Relaxed point defects in Lu3BiO6 (R-3)

Each is one defect in a periodic cell, named by the atoms that it adds and removes. Nearby atoms may have rearranged, and its site needn't be the most stable one. Unless it was free, the lattice is the bulk crystal's, which may come from another functional.

O in place of one Lu atom (Bi6Lu17O37, charge -3), loosely relaxed in r2SCAN:
60
Lattice="4.7541 -8.2343 0 -4.7541 -8.2343 0 0 0 -11.3044" pbc="T T T"
Bi -0.05 -16.205 -11.052
O 2.019 -11.275 -10.463
O 2.92 -5.315 -10.489
O -0.812 -8.986 -10.239
Lu 1.555 -3.466 -10.095
O 2.906 -8.405 -9.94
Lu 0.911 -7.751 -9.914
O 1.63 -5.664 -9.811
Lu -2.215 -5.216 -9.763
O 0.644 -1.461 -9.752
O -3.448 -6.948 -9.628
Bi -0.005 -11.103 -9.332
O -0.468 -3.935 -9.079
Lu 3.301 -10.206 -8.892
Lu -2.368 -8.545 -8.78
O -0.863 -6.785 -8.793
O 1.303 -12.646 -8.186
O -2.143 -10.845 -8.181
O 1.151 -9.425 -8.233
Bi 0.31 -5.428 -7.519
O 3.645 -9.854 -6.732
O -2.723 -8.427 -6.632
O -0.826 -14.635 -6.503
Lu 0.914 -13.208 -6.2
O -1.437 -5.286 -6.164
Lu 1.474 -9.173 -6.116
Lu -2.328 -10.677 -6.012
O 0.722 -7.067 -5.954
O 1.085 -4.2 -5.727
Bi -0.004 -16.424 -5.525
O 1.727 -11.284 -5.435
O -0.589 -9.435 -5.351
O -0.975 -12.302 -5.278
Lu -1.36 -7.337 -5.172
Lu -0.874 -3.325 -5.133
Lu 2.379 -5.851 -5.043
O -3.381 -6.445 -4.517
O 0.812 -1.924 -4.486
O 2.618 -8.2 -4.395
Bi 0.098 -11.016 -3.737
O -1.183 -7.265 -3.027
O -1.008 -3.64 -3.011
O 1.97 -5.762 -2.935
O -1.791 -10.885 -2.571
Lu -3.289 -6.465 -2.33
Lu 0.775 -2.174 -2.335
O 0.624 -12.607 -2.168
Lu 2.38 -8.019 -2.248
O 0.992 -9.773 -1.954
O -0.636 -14.954 -1.752
Bi -0.075 -5.643 -1.846
Lu -1.51 -12.853 -1.418
O 3.693 -9.581 -1.431
O -3.076 -8.57 -1.441
Lu 2.329 -11.367 -1.298
Lu -0.992 -9.245 -1.095
O 1.023 -3.779 -0.858
O 0.736 -7.456 -0.75
O -2.092 -5.388 -0.687
O -1.221 -11.205 -0.013

O in place of one Lu atom (Bi6Lu17O37, charge -5), loosely relaxed in r2SCAN:
60
Lattice="4.7541 -8.2343 0 -4.7541 -8.2343 0 0 0 -11.3044" pbc="T T T"
Bi 0.032 -16.065 -11.027
O -1.461 -12.178 -10.878
O -2.395 -7.561 -10.748
O 1.804 -11.373 -10.514
O -0.594 -9.414 -10.331
O 2.839 -8.475 -10.116
O 0.397 -13.944 -10
Lu -2.268 -5.488 -10.021
Lu 1.378 -3.641 -9.969
Lu 0.898 -7.763 -9.769
O 0.633 -1.482 -9.712
O -0.672 -3.987 -9.461
Bi 0.008 -11.828 -9.338
O 1.451 -5.71 -9.103
Lu 3.134 -10.268 -8.986
Lu -2.189 -8.85 -8.959
O -1.032 -6.977 -8.668
O -2.24 -10.972 -8.197
O 1.227 -9.318 -8.194
O 1.768 -12.737 -7.94
Bi -0.109 -5.341 -7.586
O 3.589 -9.994 -6.8
O -2.792 -8.438 -6.75
O -0.758 -14.485 -6.517
Lu 1.45 -9.097 -6.151
Lu -2.385 -10.676 -6.092
Lu 0.974 -13.107 -6.014
O 0.647 -6.973 -6.043
O 1.049 -4.155 -5.795
Bi -0.028 -16.409 -5.698
O -0.633 -9.377 -5.514
O -1.611 -5.244 -5.549
O -1.021 -12.19 -5.177
O 1.649 -11.123 -5.21
Lu -1.449 -7.359 -5.153
Lu 2.342 -5.794 -5.167
Lu -0.901 -3.253 -5.105
O -3.575 -6.624 -4.493
O 0.867 -1.844 -4.473
O 2.588 -8.084 -4.396
Bi -0.056 -10.708 -3.68
O -1.255 -7.347 -3.004
O 2.026 -5.657 -3.036
O -1.036 -3.409 -2.978
Lu -3.396 -6.361 -2.375
O 0.558 -12.437 -2.331
Lu 0.716 -2.067 -2.313
O -1.801 -10.613 -2.161
Lu 2.336 -7.881 -2.22
Bi -0.11 -5.457 -2.027
O 0.914 -9.55 -1.902
O -3.342 -8.401 -1.675
O -0.712 -14.81 -1.584
Lu -1.527 -12.728 -1.546
O 3.627 -9.456 -1.428
Lu 2.232 -11.197 -1.305
Lu -1.164 -8.691 -1.033
O -2.065 -5.198 -0.944
O 0.965 -3.818 -0.892
O 0.625 -7.16 -0.677

O in place of one Lu atom (Bi6Lu17O37, charge -2, atomic moments summing to 0.9 μB), loosely relaxed in r2SCAN:
60
Lattice="4.7541 -8.2343 0 -4.7541 -8.2343 0 0 0 -11.3044" pbc="T T T"
Bi -0.033 -16.34 -11.157
O -1.15 -12.179 -10.742
O 1.976 -11.276 -10.501
O -0.796 -9.17 -10.465
O 1.462 -5.733 -10.359
O 2.921 -8.432 -10.104
Lu 0.895 -7.761 -9.952
Lu 1.533 -3.582 -9.98
O -3.465 -6.995 -9.881
Lu -2.227 -5.216 -9.892
O 0.635 -1.501 -9.817
Bi 0.028 -11.161 -9.247
O -0.521 -3.942 -9.171
O -0.944 -6.865 -8.985
Lu 3.291 -10.202 -8.924
Lu -2.351 -8.581 -8.891
O 1.944 -5.665 -8.941
O 1.373 -12.74 -8.186
O -2.155 -10.765 -8.241
O 1.257 -9.268 -8.247
Bi 0.058 -5.459 -7.503
O 3.645 -9.938 -6.768
O -2.671 -8.362 -6.726
O -0.767 -14.613 -6.508
Lu 0.94 -13.198 -6.167
Lu -2.323 -10.651 -6.096
Lu 1.502 -9.114 -6.139
O 0.691 -7.035 -5.93
O -1.581 -5.271 -5.853
O 1.084 -4.169 -5.871
Bi 0.023 -16.423 -5.611
O 1.716 -11.211 -5.358
O -0.577 -9.416 -5.365
O -0.984 -12.256 -5.347
Lu -1.396 -7.356 -5.121
Lu 2.397 -5.811 -5.136
Lu -0.85 -3.293 -5.128
O -3.492 -6.559 -4.452
O 0.943 -1.918 -4.468
O 2.694 -8.134 -4.44
Bi 0.072 -10.971 -3.789
O -1.211 -7.291 -2.962
O 2.138 -5.711 -2.981
O -0.924 -3.532 -2.978
O -1.671 -10.725 -2.264
Lu 2.424 -7.94 -2.305
Lu -3.273 -6.397 -2.317
Lu 0.869 -2.128 -2.331
O 0.668 -12.562 -2.19
O 1.07 -9.696 -2.09
Bi 0.033 -5.497 -1.902
O -0.612 -14.905 -1.498
O 3.765 -9.51 -1.451
Lu -1.423 -12.782 -1.405
O -3.118 -8.461 -1.401
Lu 2.345 -11.303 -1.33
Lu -0.896 -8.869 -1.332
O 0.752 -7.41 -0.868
O 1.136 -3.75 -0.877
O -1.969 -5.312 -0.788

O in place of one Lu atom (Bi6Lu17O37, charge -4, atomic moments summing to 0.9 μB), loosely relaxed in r2SCAN:
60
Lattice="4.7541 -8.2343 0 -4.7541 -8.2343 0 0 0 -11.3044" pbc="T T T"
Bi 0.06 -16.034 -11.026
O -1.446 -12.154 -10.879
O -2.461 -7.575 -10.727
O 1.809 -11.355 -10.512
O -0.601 -9.389 -10.325
O 2.927 -8.363 -10.084
O 0.369 -14.007 -10.017
Lu -2.275 -5.457 -9.998
Lu 1.38 -3.652 -9.982
Lu 0.913 -7.723 -9.787
O 0.622 -1.426 -9.738
O -0.67 -3.955 -9.434
Bi -0.005 -11.756 -9.345
O 1.459 -5.689 -9.12
Lu 3.17 -10.236 -8.991
Lu -2.194 -8.833 -8.935
O -1.017 -6.959 -8.733
O -2.249 -10.952 -8.217
O 1.258 -9.297 -8.237
O 1.712 -12.757 -7.984
Bi -0.096 -5.344 -7.571
O 3.59 -10.008 -6.813
O -2.779 -8.435 -6.747
O -0.775 -14.499 -6.507
Lu 1.454 -9.104 -6.165
Lu -2.39 -10.683 -6.086
O 0.647 -6.985 -6.054
Lu 0.958 -13.122 -6.037
O 1.044 -4.164 -5.799
Bi 4.721 -8.183 -5.698
O -1.621 -5.255 -5.575
O -0.628 -9.389 -5.515
O -1.027 -12.199 -5.175
O 1.644 -11.135 -5.232
Lu -1.45 -7.367 -5.15
Lu 2.338 -5.806 -5.156
Lu -0.91 -3.262 -5.105
O -3.58 -6.631 -4.494
O 0.862 -1.854 -4.468
O 2.59 -8.106 -4.396
Bi -0.046 -10.728 -3.705
O -1.284 -7.352 -2.987
O 2.059 -5.699 -3.006
O -1.042 -3.408 -2.971
Lu -3.38 -6.361 -2.382
O 0.554 -12.464 -2.332
Lu 0.707 -2.077 -2.307
O -1.805 -10.611 -2.172
Lu 2.334 -7.904 -2.212
Bi -0.107 -5.464 -2.026
O 0.912 -9.563 -1.9
O -3.367 -8.401 -1.632
O -0.704 -14.838 -1.498
Lu -1.527 -12.722 -1.539
O 3.63 -9.462 -1.377
Lu 2.231 -11.216 -1.309
Lu -1.155 -8.722 -1.055
O -2.056 -5.214 -0.927
O 0.973 -3.832 -0.895
O 0.62 -7.174 -0.681

O in place of one Bi atom (Bi5Lu18O37, charge -1), loosely relaxed in r2SCAN:
60
Lattice="4.7541 -8.2343 0 -4.7541 -8.2343 0 0 0 -11.3044" pbc="T T T"
O -1.263 -12.78 -10.464
O 2.229 -11.174 -10.485
O -0.901 -8.946 -10.443
Lu 1.468 -3.599 -9.851
Lu 0.916 -7.656 -9.83
Lu -2.358 -5.157 -9.841
O 3.018 -7.96 -9.607
O -3.651 -6.83 -9.597
O 0.66 -1.629 -9.635
Bi 0.013 -10.959 -9.452
Lu -0.815 -14.407 -8.974
Lu 3.405 -9.956 -8.98
Lu -2.563 -8.538 -8.983
O -0.981 -6.724 -8.879
O -0.609 -3.983 -8.884
O 1.609 -5.67 -8.83
O 0.86 -12.707 -8.255
O -1.926 -10.8 -8.299
O 1.12 -9.365 -8.282
Bi -0.015 -5.449 -7.511
O -0.742 -14.671 -6.708
O 3.616 -9.801 -6.714
O -2.798 -8.414 -6.719
Lu -2.259 -10.607 -6.153
Lu 1.465 -9.137 -6.151
O 0.589 -6.948 -6.167
Lu 0.882 -13.118 -6.119
O -1.587 -5.227 -6.103
O 0.979 -4.182 -6.135
Bi -4.741 -8.22 -5.481
O -1.039 -12.303 -5.372
O 1.718 -11.196 -5.317
O -0.605 -9.361 -5.349
Lu 2.337 -5.779 -5.174
Lu -1.439 -7.327 -5.116
Lu -0.848 -3.236 -5.051
O 2.501 -7.894 -4.614
O -3.438 -6.44 -4.467
O 1.048 -2.071 -4.521
Bi 0.022 -10.944 -3.642
O -0.941 -7.211 -3.037
O 1.98 -5.561 -3.042
O -0.985 -3.802 -2.987
O 3.84 -9.376 -2.894
Lu 2.438 -7.831 -2.327
Lu -3.436 -6.45 -2.194
Lu 1 -2.058 -2.228
O 0.603 -12.507 -2.104
O -1.579 -10.742 -2.069
O 1.065 -9.677 -2.094
Bi -0.009 -5.484 -1.84
O -0.702 -14.865 -1.625
O -2.967 -8.443 -1.611
O 3.757 -9.646 -1.402
Lu -1.462 -12.873 -1.326
Lu 2.335 -11.376 -1.341
Lu -0.861 -8.746 -1.315
O 0.915 -7.343 -0.654
O -2.1 -5.363 -0.674
O 1.189 -3.762 -0.683

O in place of one Bi atom (Bi5Lu18O37, charge -3), loosely relaxed in r2SCAN:
60
Lattice="4.7541 -8.2343 0 -4.7541 -8.2343 0 0 0 -11.3044" pbc="T T T"
O 2.023 -11.31 -10.563
O -1.22 -12.828 -10.45
O -0.879 -8.901 -10.428
Lu 3.628 -9.858 -10.06
Lu 1.57 -3.648 -9.86
O 0.923 -1.615 -9.888
Lu 0.882 -7.616 -9.797
Lu -2.4 -5.166 -9.849
O 3.001 -7.922 -9.628
O -3.676 -6.858 -9.539
Bi 0.041 -10.92 -9.363
O -0.58 -3.917 -9.04
Lu -0.82 -14.401 -8.869
Lu -2.49 -8.511 -8.926
O -0.992 -6.651 -8.884
O 1.608 -5.661 -8.791
O -1.951 -10.811 -8.276
O 0.848 -12.72 -8.226
O 0.951 -9.239 -8.224
Bi -0.056 -5.31 -7.516
O -0.801 -14.608 -6.656
O -2.705 -8.387 -6.711
O 3.622 -9.75 -6.44
O 0.565 -6.851 -6.192
Lu 0.863 -13.125 -6.072
Lu -2.24 -10.524 -6.142
Lu 1.512 -9.098 -6.132
O -1.621 -5.171 -6.125
O 0.944 -4.068 -6.139
O -1.041 -12.252 -5.412
O -0.544 -9.317 -5.333
O 1.653 -11.183 -5.191
Bi 4.657 -8.29 -5.207
Lu -1.449 -7.298 -5.159
Lu 2.294 -5.693 -5.174
Lu -0.845 -3.107 -4.914
O 2.429 -7.758 -4.551
O -3.489 -10.308 -4.431
O -3.372 -6.338 -4.442
Bi -0.113 -10.936 -3.657
O 3.872 -9.557 -3.465
O 1.955 -5.292 -3.082
O -1.035 -7.272 -3.032
O -0.916 -3.873 -2.879
Lu 2.674 -8.229 -2.255
O 0.563 -12.558 -2.179
Lu -3.381 -6.465 -2.228
O 1.043 -9.763 -2.118
Lu 0.831 -2.068 -2.145
O -1.641 -10.761 -1.895
Bi 0.087 -5.592 -1.851
O -0.697 -14.927 -1.736
O -3.039 -8.462 -1.581
Lu 2.31 -11.476 -1.408
Lu -1.467 -12.928 -1.342
Lu -0.906 -8.789 -1.302
O 3.68 -9.799 -0.875
O 1.005 -7.46 -0.654
O -2.116 -5.425 -0.671
O 1.153 -3.895 -0.643

O in place of one Bi atom (Bi5Lu18O37, charge -5), loosely relaxed in r2SCAN:
60
Lattice="4.7541 -8.2343 0 -4.7541 -8.2343 0 0 0 -11.3044" pbc="T T T"
O -1.218 -12.886 -10.685
O -1.033 -8.864 -10.611
O 2.197 -11.226 -10.509
Lu 0.84 -7.66 -9.983
Lu 1.541 -3.685 -10.037
O 3.141 -8.004 -9.948
Lu -2.26 -5.154 -9.926
O 0.687 -1.558 -9.931
O -3.666 -6.933 -9.678
O -0.5 -3.96 -9.283
O 1.679 -5.784 -9.238
Lu 3.399 -10.106 -9.076
Lu -0.875 -14.31 -9.021
O -0.99 -6.78 -9.025
Lu -2.431 -8.551 -8.943
Bi -0.024 -10.963 -8.574
O 1.014 -12.97 -8.357
O 1.331 -9.078 -8.429
O -2.368 -10.919 -8.269
Bi 0.128 -5.426 -7.533
O 3.48 -10.153 -6.964
O -0.981 -14.273 -6.898
O -2.497 -8.443 -6.848
Lu 1.502 -9.226 -6.262
Lu 0.865 -13.144 -6.144
Lu -2.313 -10.575 -6.088
O 0.685 -7.077 -6.085
O -1.595 -5.218 -6.08
O 1.133 -4.205 -5.833
O 1.737 -11.259 -5.28
Lu -1.505 -7.332 -5.274
O -0.674 -9.399 -5.217
Lu 2.444 -5.846 -5.202
Lu -0.801 -3.195 -5.249
O -0.957 -12.296 -5.006
O 2.967 -8.075 -4.721
O -3.473 -6.397 -4.598
O 0.927 -1.929 -4.552
O 1.675 -8.584 -4.103
Bi 0.159 -10.843 -3.744
O -1.16 -7.176 -3.065
O 2.059 -5.749 -3.025
O -0.928 -3.54 -3.045
Lu -3.303 -6.356 -2.527
Lu 0.911 -2.152 -2.48
O 0.687 -12.535 -2.175
O -1.64 -10.736 -2.22
Lu 2.397 -7.947 -2.23
Bi -0.005 -5.46 -2.034
O -3.082 -8.463 -1.779
O -0.593 -14.91 -1.74
O 1.042 -9.67 -1.713
Lu -1.393 -12.843 -1.482
O 3.771 -9.564 -1.524
Lu -0.925 -8.785 -1.391
Lu 2.352 -11.313 -1.297
O 1.199 -3.797 -0.891
O 0.861 -7.214 -0.809
O -2.03 -5.397 -0.781
Bi -4.623 -8.161 -0.08

O in place of one Bi atom (Bi5Lu18O37, charge -2, atomic moments summing to 0.9 μB), loosely relaxed in r2SCAN:
60
Lattice="4.7541 -8.2343 0 -4.7541 -8.2343 0 0 0 -11.3044" pbc="T T T"
O -1.207 -12.74 -10.484
O 2.147 -11.149 -10.516
O -0.884 -9.028 -10.464
Lu -2.359 -5.164 -9.862
Lu 1.465 -3.593 -9.859
Lu 0.925 -7.658 -9.839
O 0.669 -1.608 -9.654
O 3.033 -7.976 -9.632
O -3.67 -6.836 -9.629
Bi 0.015 -10.962 -9.4
Lu -0.831 -14.409 -8.99
Lu 3.412 -9.979 -9
Lu -2.547 -8.519 -8.998
O -1.004 -6.759 -9.012
O -0.614 -3.947 -9.04
O 1.641 -5.686 -8.931
O -1.962 -10.813 -8.272
O 1.127 -9.327 -8.262
O 0.912 -12.736 -8.228
Bi -0.035 -5.439 -7.528
O -0.761 -14.655 -6.726
O 3.612 -9.839 -6.735
O -2.773 -8.397 -6.736
Lu 0.901 -13.129 -6.104
Lu -2.277 -10.616 -6.136
Lu 1.464 -9.111 -6.14
O 0.599 -6.987 -6.088
O -1.626 -5.22 -5.953
O 1.013 -4.15 -6.041
Bi -4.741 -8.226 -5.504
O -1.025 -12.303 -5.36
O 1.713 -11.178 -5.3
O -0.608 -9.373 -5.341
Lu 2.328 -5.78 -5.178
Lu -1.434 -7.322 -5.109
Lu -0.844 -3.253 -5.05
O 2.554 -7.905 -4.59
O 1.039 -2.003 -4.493
O -3.49 -6.493 -4.441
Bi 0.017 -10.942 -3.674
O -0.975 -7.204 -3.017
O 1.982 -5.578 -3.035
O -0.953 -3.771 -2.966
O 3.843 -9.362 -2.835
Lu 2.442 -7.82 -2.316
Lu -3.443 -6.467 -2.187
Lu 0.994 -2.056 -2.21
O 0.606 -12.515 -2.129
O -1.586 -10.739 -2.085
O 1.068 -9.668 -2.115
Bi -0.012 -5.481 -1.836
O -0.706 -14.862 -1.592
O -2.97 -8.447 -1.567
Lu 2.32 -11.362 -1.354
Lu -1.45 -12.861 -1.331
O 3.756 -9.643 -1.346
Lu -0.858 -8.766 -1.319
O 0.9 -7.353 -0.667
O -2.108 -5.348 -0.7
O 1.209 -3.772 -0.694

Lu in place of one O atom (Bi6Lu19O35, charge +1), loosely relaxed in r2SCAN:
60
Lattice="4.7541 -8.2343 0 -4.7541 -8.2343 0 0 0 -11.3044" pbc="T T T"
O -0.762 -13.156 -10.895
O -1.036 -8.996 -10.545
O 2.012 -11.328 -10.437
Lu 0.903 -7.624 -9.904
Lu 1.347 -3.439 -9.842
O -3.66 -6.796 -9.704
Lu -2.2 -5.091 -9.667
Bi -0.025 -11.003 -9.506
O 1.681 -5.617 -9.44
O 3.053 -7.948 -9.253
O 0.674 -1.532 -9.179
O -0.574 -3.886 -9.021
Lu -0.968 -14.232 -8.897
Lu -2.472 -8.437 -8.946
O -0.896 -6.763 -8.851
Lu 3.32 -10.1 -8.849
O 0.859 -12.73 -8.32
O 1.035 -9.459 -8.348
O -1.944 -11.277 -8.182
Bi 0.276 -5.378 -7.493
O -2.581 -8.578 -6.778
O -0.903 -14.488 -6.73
O 3.514 -10.001 -6.692
Lu 0.892 -13.131 -6.236
Lu 1.46 -9.181 -6.217
O -1.569 -5.223 -6.182
Lu -2.317 -10.754 -6.104
O 0.726 -7.103 -6.101
Bi 0.002 -0.054 -5.771
O 1.048 -4.19 -5.568
O 1.623 -11.241 -5.378
Lu -1.307 -7.406 -5.405
O -0.993 -12.333 -5.211
O -0.57 -9.512 -5.239
Lu 2.39 -5.855 -5.063
Lu -0.936 -3.336 -5.059
O -3.412 -6.588 -4.834
O 2.699 -8.066 -4.595
O 0.794 -1.791 -4.485
Bi 0.067 -11.019 -3.783
O -0.781 -7.082 -3.215
O -1.588 -4.12 -3.11
Lu -2.717 -5.98 -2.988
O 2.229 -5.76 -2.809
Lu 2.121 -8.042 -2.483
O -1.717 -10.523 -2.273
O 3.547 -9.739 -2.322
Lu 0.937 -1.641 -2.331
O 0.466 -13.002 -2.071
O 0.858 -9.703 -1.943
O -3.09 -7.869 -1.855
Bi 0.086 -5.364 -1.785
Lu -1.603 -12.548 -1.46
Lu -0.983 -8.613 -1.364
Lu 2.278 -11.248 -1.298
O 0.624 -7.204 -0.757
O 1.194 -3.498 -0.74
O -2.029 -5.415 -0.578
Lu 0.691 -14.624 -0.43
Bi 3.686 -8.69 -0.126

Lu in place of one O atom (Bi6Lu19O35, charge +3), loosely relaxed in r2SCAN:
60
Lattice="4.7541 -8.2343 0 -4.7541 -8.2343 0 0 0 -11.3044" pbc="T T T"
Lu 0.693 -13.308 -11.202
O -1.202 -12.59 -10.666
O 1.991 -11.449 -10.617
O -0.966 -9.161 -10.558
Lu 0.889 -7.672 -9.977
O -3.684 -6.834 -9.86
Lu 1.433 -3.531 -9.893
O 3.082 -8.071 -9.8
Lu -1.97 -5.229 -9.536
O 1.685 -5.718 -9.376
O 0.63 -1.549 -9.441
Bi -0.016 -10.849 -9.265
Lu -1.018 -14.423 -8.908
Lu 3.361 -10.077 -8.889
Lu -2.461 -8.57 -8.907
O -0.908 -6.925 -8.897
O -0.515 -3.894 -8.903
O 0.868 -12.942 -8.456
O 1.189 -9.241 -8.288
O -1.996 -10.88 -8.24
Bi 0.32 -5.552 -7.415
O -0.988 -14.627 -6.818
O 3.551 -9.902 -6.754
O -2.664 -8.487 -6.743
Lu 0.893 -13.199 -6.284
O -1.608 -5.313 -6.256
Lu -2.345 -10.703 -6.091
Lu 1.455 -9.142 -6.124
O 0.659 -7.1 -5.839
O 1.063 -4.225 -5.734
Bi -0.012 -0.053 -5.688
O 1.635 -11.281 -5.495
O -1.005 -12.356 -5.38
O -0.62 -9.512 -5.209
Lu -1.423 -7.37 -5.25
Lu -0.937 -3.374 -5.226
Lu 2.403 -5.865 -5.068
O -3.521 -6.461 -4.651
O 0.754 -1.884 -4.603
O 2.714 -8.126 -4.51
Bi 0.051 -11.104 -3.861
O -1.13 -7.101 -3.065
O -1.066 -3.664 -3.056
O 2.198 -5.775 -2.901
Lu -3.172 -6.4 -2.587
Lu 0.77 -2.089 -2.475
O -1.771 -10.707 -2.421
Lu 2.235 -7.983 -2.415
O 0.923 -9.693 -2.174
O 0.499 -12.709 -1.899
O -3.146 -8.389 -1.894
Bi -0.072 -5.493 -1.854
O 3.6 -9.471 -1.735
Lu -1.76 -12.61 -1.505
Lu 2.347 -11.185 -1.462
Lu -0.985 -8.821 -1.434
O 0.718 -7.375 -0.816
O 1.064 -3.617 -0.772
O -2.001 -5.492 -0.648
Bi -0.008 -16.421 -0.161

Lu in place of one O atom (Bi6Lu19O35, charge +5), loosely relaxed in r2SCAN:
60
Lattice="4.7541 -8.2343 0 -4.7541 -8.2343 0 0 0 -11.3044" pbc="T T T"
Lu 0.782 -13.203 -11.128
O -1.192 -12.599 -10.697
O 1.854 -11.375 -10.542
O -0.925 -9.173 -10.513
O 0.545 -1.372 -10.097
Lu 0.864 -7.657 -9.96
Lu 1.406 -3.566 -10.01
O -3.701 -6.811 -9.897
O 3.094 -8.016 -9.763
O 1.671 -5.689 -9.385
Lu -1.933 -5.214 -9.429
Bi -0.09 -10.832 -9.183
Lu -2.492 -8.548 -8.967
O -0.495 -3.777 -8.983
Lu 3.3 -10.045 -8.927
O -0.927 -6.955 -8.854
Lu -1.035 -14.35 -8.846
O 0.855 -12.967 -8.434
O -2.273 -10.781 -8.332
O 1.229 -9.263 -8.331
Bi 0.355 -5.497 -7.371
O -0.997 -14.62 -6.778
O 3.594 -9.901 -6.813
O -2.696 -8.476 -6.791
Lu 0.912 -13.213 -6.265
O -1.595 -5.296 -6.277
Lu -2.377 -10.701 -6.112
Lu 1.479 -9.148 -6.145
O 0.692 -7.086 -5.887
O 1.071 -4.245 -5.661
Bi -0.001 -0.05 -5.696
O 1.645 -11.275 -5.483
O -1.004 -12.347 -5.407
O -0.604 -9.537 -5.251
Lu -1.406 -7.396 -5.3
Lu -0.931 -3.355 -5.212
Lu 2.431 -5.881 -5.018
O -3.474 -6.498 -4.641
O 0.773 -1.86 -4.6
O 2.696 -8.2 -4.499
Bi 0.051 -11.116 -3.903
O -1.134 -7.237 -3.066
O -1.033 -3.603 -3.039
O 2.323 -5.888 -2.822
Lu -3.084 -6.463 -2.601
Lu 0.774 -2.088 -2.474
O -1.785 -10.679 -2.427
Lu 2.193 -8.09 -2.431
O 0.944 -9.798 -2.118
O 0.467 -12.962 -1.864
Bi -0.03 -5.527 -1.878
O -3.217 -8.394 -1.634
Lu -1.719 -12.587 -1.539
O 3.647 -9.477 -1.523
Lu 2.417 -11.232 -1.409
Lu -0.967 -8.87 -1.4
O 1.046 -3.709 -0.869
O 0.735 -7.395 -0.814
O -1.9 -5.34 -0.575
Bi 4.626 -8.076 -0.08

Lu in place of one O atom (Bi6Lu19O35, charge +2, atomic moments summing to 0.7 μB), loosely relaxed in r2SCAN:
60
Lattice="4.7541 -8.2343 0 -4.7541 -8.2343 0 0 0 -11.3044" pbc="T T T"
O -0.774 -13.213 -10.91
O -0.985 -8.971 -10.539
O 1.953 -11.336 -10.433
Lu 0.831 -7.612 -9.853
Lu 1.288 -3.438 -9.882
O -3.671 -6.834 -9.713
Lu -2.231 -5.116 -9.624
Bi -0.067 -11.017 -9.527
O 0.535 -1.433 -9.466
O 1.68 -5.587 -9.407
O 2.979 -7.991 -9.324
O -0.606 -3.866 -9.008
Lu -0.968 -14.3 -8.922
Lu -2.476 -8.525 -8.931
Lu 3.213 -10.134 -8.821
O -0.949 -6.78 -8.808
O 0.794 -12.741 -8.316
O -2.101 -10.948 -8.266
O 0.998 -9.497 -8.337
Bi 0.26 -5.367 -7.474
O -2.665 -8.538 -6.763
O -0.92 -14.515 -6.74
O 3.518 -9.977 -6.694
Lu 0.877 -13.134 -6.228
Lu 1.442 -9.173 -6.198
O -1.584 -5.21 -6.17
Lu -2.343 -10.725 -6.101
O 0.713 -7.095 -6.108
Bi -0.012 -0.029 -5.742
O 1.05 -4.194 -5.582
O 1.628 -11.239 -5.362
Lu -1.324 -7.397 -5.413
O -0.595 -9.502 -5.258
O -1.001 -12.321 -5.243
Lu 2.383 -5.851 -5.061
Lu -0.936 -3.339 -5.057
O -3.418 -6.569 -4.806
O 2.643 -8.073 -4.577
O 0.826 -1.807 -4.513
Bi 0.063 -11.008 -3.794
O -0.764 -7.098 -3.196
O -1.498 -4.14 -3.084
Lu -2.676 -5.98 -2.977
O 2.291 -5.764 -2.792
Lu 2.209 -8.065 -2.479
Lu -3.761 -9.889 -2.398
O 3.606 -9.73 -2.281
O -1.675 -10.496 -2.243
O 0.542 -12.943 -2.044
O 0.927 -9.714 -1.946
O -3.087 -7.883 -1.839
Bi 0.146 -5.404 -1.763
Lu -1.561 -12.53 -1.46
Lu -0.924 -8.611 -1.364
Lu 2.31 -11.294 -1.297
O 1.205 -3.499 -0.773
O 0.772 -7.264 -0.73
O -1.986 -5.43 -0.536
Lu 0.732 -14.606 -0.432
Bi 3.849 -8.801 -0.038

Lu in place of one O atom (Bi6Lu19O35, charge +4, atomic moments summing to 0.6 μB), loosely relaxed in r2SCAN:
60
Lattice="4.7541 -8.2343 0 -4.7541 -8.2343 0 0 0 -11.3044" pbc="T T T"
Lu 0.733 -13.246 -11.178
O -1.201 -12.591 -10.683
O 1.905 -11.418 -10.595
O -0.938 -9.168 -10.526
Lu 0.876 -7.666 -9.963
Lu 1.422 -3.551 -9.956
O -3.687 -6.821 -9.885
O 3.08 -8.038 -9.764
O 0.593 -1.464 -9.775
Lu -1.96 -5.239 -9.483
O 1.676 -5.703 -9.377
Bi -0.052 -10.85 -9.221
O -0.511 -3.839 -8.954
Lu -1.028 -14.378 -8.881
Lu 3.329 -10.068 -8.909
Lu -2.467 -8.57 -8.921
O -0.917 -6.943 -8.861
O 0.864 -12.96 -8.439
O -2.143 -10.823 -8.278
O 1.214 -9.266 -8.311
Bi 0.333 -5.515 -7.396
O -0.989 -14.62 -6.801
O 3.585 -9.903 -6.791
O -2.688 -8.478 -6.761
Lu 0.903 -13.208 -6.267
O -1.602 -5.305 -6.259
Lu -2.364 -10.7 -6.092
Lu 1.467 -9.144 -6.135
O 0.673 -7.09 -5.872
O 1.067 -4.235 -5.691
Bi -0.007 -0.047 -5.687
O 1.643 -11.275 -5.494
O -1.004 -12.35 -5.396
Lu -1.416 -7.379 -5.268
O -0.611 -9.517 -5.24
Lu -0.934 -3.363 -5.221
Lu 2.419 -5.873 -5.048
O -3.5 -6.48 -4.633
O 0.763 -1.868 -4.602
O 2.701 -8.162 -4.509
Bi 0.052 -11.103 -3.883
O -1.137 -7.166 -3.059
O -1.038 -3.643 -3.053
O 2.26 -5.826 -2.871
Lu -3.131 -6.432 -2.575
Lu 0.773 -2.089 -2.481
O -1.775 -10.694 -2.427
Lu 2.219 -8.034 -2.426
O 0.933 -9.736 -2.156
O 0.499 -12.786 -1.901
Bi -0.049 -5.51 -1.869
O 3.62 -9.48 -1.653
O -3.173 -8.4 -1.741
Lu -1.737 -12.601 -1.525
Lu 2.372 -11.214 -1.456
Lu -0.973 -8.847 -1.409
O 0.731 -7.388 -0.811
O 1.058 -3.656 -0.822
O -1.962 -5.429 -0.628
Bi 4.685 -8.161 -0.085
